Relaxed structures from a DFT study of an interstitial N2 molecule in amorphous In-Ga-Zn oxide (In:Ga:Zn = 2:1:1)

They can include metastable forms and reference structures, such as a clean host or a free molecule. Learned potentials proposed many of the starting structures, and made any amorphous part.

A periodic cell (Ga18In36N2O99Zn18), relaxed in r2SCAN:
173
Lattice="13.1901 0 0 0 13.1901 0 0 0 13.1901" pbc="T T T"
O 12.978 12.92 0.048
O 1.946 1.361 0.105
In 7.038 2.078 0.207
O 6.483 4.096 0.152
O 4.371 6.493 0.239
O 11.025 1.807 0.336
O 1.273 10.326 0.327
O 2.834 4.273 0.426
O 10.004 11.468 0.429
Ga 9.328 4.896 0.539
In 5.686 11.568 0.597
O 11.14 4.982 0.7
In 9.799 9.506 0.696
Zn 4.708 4.503 0.819
O 4.734 2.304 1.021
Zn 7.128 7.324 0.992
O 11.82 8.822 1.101
O 4.205 10.128 1.116
Ga 1.944 2.916 1.179
O 8.704 3.222 1.219
O 0.129 3.292 1.182
O 1.976 7.112 1.446
In 3.872 8.124 1.568
Zn 12.417 1.584 1.656
In 0.562 11.834 1.679
O 8.26 5.833 1.842
Zn 9.836 1.838 1.967
O 8.497 8.528 1.966
O 4.447 12.846 2.009
O 7.095 1.108 2.121
O 7.135 11.336 2.121
Ga 5.248 1.253 2.421
O 5.833 7.899 2.488
In 11.988 4.588 2.58
In 7.432 4.053 2.716
O 9.758 0.077 2.754
O 5.466 4.667 2.844
Zn 6.919 9.544 2.83
Ga 7.995 12.8 2.842
O 13.141 0.352 2.909
O 2.452 2.486 2.879
O 12.28 10.919 2.924
Ga 12.055 9.104 2.954
O 1.996 11.282 3.013
O 11.233 2.711 3.058
In 9.109 7.027 3.429
Ga 3.582 12.058 3.422
In 1.679 6.721 3.474
O 3.126 8.288 3.534
O 0.514 4.961 3.688
O 10.79 5.864 3.746
O -0.001 7.978 3.823
In 11.417 12.617 3.941
Zn 1.347 1.321 3.967
In 3.793 3.619 4.004
In 5.285 6.524 3.985
O 10.515 8.6 4.011
O 5.145 1.979 4.059
O 4.707 10.814 4.215
O 8.318 3.022 4.256
O 3.385 5.624 4.315
O 2.708 0.005 4.702
O 7.417 9.802 4.693
O 7.555 12.988 4.658
Zn 10.24 2.763 4.758
O 7.41 6.625 4.768
Zn 1.275 11.623 4.796
Ga 3.714 9.354 4.867
Zn 9.345 9.739 5.081
In 11.859 7.093 5.215
In 6.807 1.97 5.293
O 10.321 11.339 5.304
O 10.69 0.925 5.438
O 0.649 2.11 5.567
In 0.331 4.137 5.625
O 4.812 7.933 5.559
In 6.234 11.463 5.552
O 2.333 10.242 5.704
O 12.909 12.281 5.65
O 3.195 2.994 5.951
O 11.479 3.699 5.969
O 5.997 3.891 6.087
In 6.924 8.42 6.234
In 9.169 12.929 6.238
O 5.255 0.058 6.311
O 0.273 6.11 6.301
Zn 12.41 1.114 6.38
Zn 7.377 5.307 6.422
In 3.323 0.903 6.539
O 10.411 6.473 6.611
O 12.12 8.722 6.793
In 11.889 10.822 6.791
O 8.867 9.078 6.934
O 7.809 1.328 7.007
O 5.549 9.99 6.994
Ga 4.456 3.739 7.089
O 8.77 4.154 7.065
Ga 10.517 4.73 7.129
O 7.66 11.776 7.216
O 6.519 6.8 7.497
In 4.265 7.223 7.471
Zn 0.516 7.587 7.526
In 2.148 10.513 7.689
Zn 10.246 7.93 7.795
O 2.354 8.251 7.783
O 10.429 11.951 7.937
O 3.967 5.24 8.016
O 2.475 12.736 7.975
In 6.354 0.071 8.058
O 4.512 2.156 8.092
O 12.634 1.085 8.283
O 0.159 10.914 8.405
In 8.23 2.712 8.522
N 1.177 3.756 8.48
In 8.755 10.472 8.567
O 11.225 4.445 8.831
Zn 0.603 12.914 8.842
O 9.95 1.65 8.957
In 5.32 10.077 9.07
N 1.884 3.728 9.315
Zn 7.1 7.275 9.33
O 4.617 8.149 9.301
O 10.57 9.308 9.29
O 9.061 7.009 9.448
Ga 10.113 13.08 9.374
In 11.839 2.532 9.518
O 0.368 7.882 9.54
O 3.103 10.421 9.522
O 7.26 9.328 9.609
O 5.436 12.111 9.586
O 6.709 1.401 9.667
Zn 12.524 9.659 9.702
O 8.044 4.214 9.838
Ga 4.988 2.188 9.876
Zn 4.256 5.301 9.947
O 8.612 12.14 9.883
In 2.549 8.308 10.043
In 3.286 12.442 10.157
In 9.861 5.16 10.333
Ga 10.019 8.109 10.63
O 5.116 3.768 10.7
O 5.915 6.406 10.662
O 1.243 12.812 10.659
O 3.781 1.185 10.775
O 11.005 0.201 10.98
O 3.111 6.457 10.958
O 11.213 6.756 11.022
Ga 13.017 6.765 10.975
In 7.119 12.875 11.129
O 13.13 2.26 11.232
O 10.657 3.308 11.257
In 6.878 4.75 11.436
Zn 7.378 9.39 11.621
O 12.227 10.04 11.607
O 0.428 5.194 11.7
Ga 4.854 7.439 11.871
O 3.541 8.9 11.869
Ga 0.736 0.784 11.968
O 8.383 1.26 12.023
Ga 10.144 1.629 11.957
O 9.199 8.843 12.035
O 8.749 5.518 12.147
O 6.801 11.098 12.14
O 0.814 7.797 12.155
In 11.448 11.85 12.307
O 3.623 11.986 12.295
In 12.336 3.762 12.552
O 6.343 8.205 12.714
O 5.937 0.368 12.754
In 3.904 0.892 12.844
In 2.123 6.068 12.833
Ga 3.026 10.358 12.887
Ga 13.143 9.143 12.987

A periodic cell (Ga18In36N2O99Zn18), relaxed in HSE06:
173
Lattice="13.1901 0 0 0 13.1901 0 0 0 13.1901" pbc="T T T"
O 13.013 12.899 0.041
O 1.966 1.384 0.083
O 6.465 4.068 0.09
In 7.035 2.074 0.204
O 4.372 6.511 0.242
O 1.283 10.326 0.346
O 10.998 1.738 0.356
O 2.835 4.287 0.426
O 10.029 11.431 0.446
Ga 9.308 4.88 0.535
In 5.692 11.57 0.608
O 11.122 4.954 0.695
In 9.815 9.478 0.684
Zn 4.717 4.502 0.809
O 4.736 2.288 1.02
Zn 7.116 7.327 0.994
O 11.823 8.828 1.112
O 4.221 10.113 1.088
Ga 1.946 2.926 1.168
O 8.674 3.223 1.233
O 0.127 3.292 1.167
O 1.997 7.108 1.446
In 3.871 8.129 1.579
Zn 12.402 1.61 1.68
In 0.563 11.837 1.692
O 8.26 5.823 1.847
Zn 9.816 1.825 1.968
O 8.507 8.516 1.956
O 4.466 12.839 2.032
O 7.109 1.088 2.103
O 7.13 11.332 2.126
Ga 5.271 1.247 2.414
O 5.825 7.899 2.493
In 11.964 4.605 2.571
In 7.446 4.059 2.746
O 9.758 0.065 2.781
O 5.491 4.666 2.843
Zn 6.942 9.537 2.831
Ga 7.997 12.788 2.847
O 13.135 0.355 2.914
O 2.446 2.509 2.872
O 12.294 10.918 2.935
O 11.21 2.736 3.044
Ga 12.052 9.107 2.963
O 2.003 11.319 3.018
In 9.106 7.029 3.42
Ga 3.587 12.077 3.443
In 1.674 6.725 3.457
O 3.113 8.296 3.534
O 0.48 4.992 3.674
O 10.786 5.888 3.737
O 13.183 7.976 3.825
In 11.424 12.607 3.949
Zn 1.355 1.338 3.974
O 5.179 1.992 4.042
In 3.803 3.61 3.993
In 5.286 6.522 3.976
O 10.507 8.602 4.009
O 4.696 10.826 4.242
O 8.307 3.012 4.268
O 3.394 5.617 4.265
O 2.717 0.022 4.721
O 7.422 9.795 4.697
O 7.555 12.975 4.659
Zn 10.241 2.749 4.757
O 7.406 6.625 4.753
Zn 1.286 11.628 4.809
Ga 3.706 9.357 4.865
Zn 9.352 9.741 5.099
In 11.854 7.104 5.215
In 6.805 1.97 5.312
O 10.332 11.339 5.317
O 10.695 0.914 5.442
O 0.616 2.16 5.538
In 0.28 4.165 5.599
O 4.8 7.929 5.552
In 6.243 11.459 5.551
O 2.34 10.247 5.723
O 12.909 12.275 5.657
O 3.223 2.965 5.924
O 11.451 3.718 5.966
O 5.999 3.875 6.109
In 6.919 8.42 6.224
In 9.173 12.923 6.224
O 5.286 0.054 6.335
O 0.256 6.117 6.297
Zn 12.421 1.127 6.381
Zn 7.361 5.304 6.431
In 3.363 0.892 6.553
O 10.435 6.475 6.625
O 12.117 8.743 6.791
In 11.892 10.835 6.805
O 8.853 9.073 6.942
O 7.826 1.321 7.005
O 5.576 9.986 6.986
Ga 4.441 3.737 7.082
O 8.76 4.164 7.089
Ga 10.504 4.734 7.142
O 7.681 11.766 7.199
O 6.514 6.813 7.483
In 4.258 7.226 7.455
Zn 0.51 7.596 7.529
In 2.137 10.52 7.698
Zn 10.238 7.934 7.797
O 2.352 8.254 7.785
O 3.961 5.253 7.989
O 10.424 11.942 7.953
O 2.486 12.735 7.968
In 6.4 0.037 8.067
O 4.475 2.164 8.088
O 12.647 1.109 8.284
O 0.16 10.919 8.41
In 8.245 2.7 8.52
N 1.177 3.793 8.47
In 8.75 10.466 8.564
O 11.203 4.418 8.842
Zn 0.624 12.937 8.837
O 9.949 1.637 8.981
In 5.324 10.074 9.047
N 1.854 3.744 9.321
Zn 7.088 7.287 9.322
O 4.619 8.153 9.27
O 10.559 9.299 9.302
Ga 10.091 13.066 9.385
In 11.827 2.519 9.53
O 9.047 6.991 9.459
O 3.116 10.425 9.504
O 6.704 1.391 9.644
O 0.384 7.892 9.562
O 7.255 9.34 9.61
O 5.441 12.095 9.572
Zn 12.518 9.664 9.718
Ga 4.989 2.182 9.853
O 8.065 4.174 9.855
Zn 4.244 5.314 9.931
O 8.566 12.152 9.85
In 2.569 8.307 10.023
In 3.3 12.436 10.156
In 9.857 5.144 10.343
O 5.124 3.776 10.636
Ga 10.006 8.089 10.627
O 1.273 12.842 10.647
O 5.905 6.411 10.659
O 3.818 1.167 10.775
O 10.97 0.171 10.997
O 3.103 6.468 10.957
O 11.214 6.746 10.997
Ga 13.017 6.772 10.989
In 7.113 12.878 11.139
O 13.106 2.244 11.243
O 10.665 3.297 11.281
In 6.869 4.75 11.402
Zn 7.382 9.407 11.628
O 12.241 10.066 11.625
O 0.427 5.2 11.71
O 3.534 8.905 11.847
Ga 4.853 7.445 11.877
Ga 0.75 0.784 11.97
O 8.371 1.262 12.022
Ga 10.137 1.619 11.966
O 9.204 8.836 12.033
O 8.739 5.498 12.143
O 0.785 7.783 12.195
O 6.813 11.116 12.161
In 11.456 11.861 12.34
O 3.616 11.987 12.293
In 12.346 3.768 12.545
O 6.35 8.2 12.699
O 5.936 0.363 12.762
In 3.911 0.89 12.835
In 2.128 6.077 12.834
Ga 3.029 10.357 12.88
Ga 13.147 9.157 12.998
